Orthorhombic Rb2Cu2OSe from first principles

This crystal was derived from Cs2Cu2SSe (Amm2; itself a constructed crystal) by replacing Cs by Rb, then replacing S by O.

How was it computed?
Our DFT code relaxed the cell in r2SCAN, with our DFT code's soft PAW datasets, plane waves to 500 eV, Gaussian smearing of 0.02 eV. That geometry also served for the hybrid HSE06 (VASP). A copy was also relaxed with PBEsol (our DFT code) and the machine-learned potential MACE-MPA-0.

Computing times, on virtual CPUs of a shared AMD EPYC server
Method | k-points | One run
r2SCAN (our DFT code) | 5×6×6 | 65 s on 1 CPU
PBEsol (our DFT code) | 5×6×6 | 38 s on 1 CPU
r2SCAN+D3(BJ) (our DFT code) | 5×6×6 | 35 s on 1 CPU
HSE06 (VASP) | 3×3×3 | not given
MACE-MPA-0 | n/a | under 1 s on 1 CPU
One run is the wall time to compute the 6-atom cell from scratch, at fixed geometry with those k-points, plus any analysis of its bands, orbitals and charges, which differs between methods.

A machine-learned potential finds that this structure, once disturbed, distorts and gains at least 9 meV per atom.

What does the calculation predict?
Property | r2SCAN | HSE06 | PBEsol | MACE-MPA-0
Band gap (eV) | 1.35 | 2.32 | 1.10 | n/a
Formation energy (eV/atom) | −0.874 | n/a | −0.743 | −0.810
Volume per atom (Å³) | 28.46 | n/a | 27.89 | 28.88
Harmonic-mean electron mass (m_e) | 0.475 | n/a | 0.454 | n/a
Mean electronic permittivity | 3.86 | n/a | n/a | n/a
Highest TO phonon at Γ (cm⁻¹) | 603 | n/a | 602 | 572

In r2SCAN the gap is direct; the valence edge is mainly Cu d.

What is known of its stability?
At 0 K, r2SCAN finds it unstable, with imaginary vibration at the zone centre (down to 29i cm⁻¹).

Where are the atoms?
The crystal is orthorhombic (Amm2). Its primitive cell in POSCAR format:
Rb2Cu2OSe
1.0
4.9798 0 0
0 2.5561 6.7072
0 -2.5561 6.7072
O Cu Se Rb
1 2 1 2
Direct
0.5 0.4792 0.4792
0.7411 0.3767 0.3767
0.2589 0.3767 0.3767
0 0.2389 0.2389
0 0.9932 0.9932
0.5 0.6861 0.6861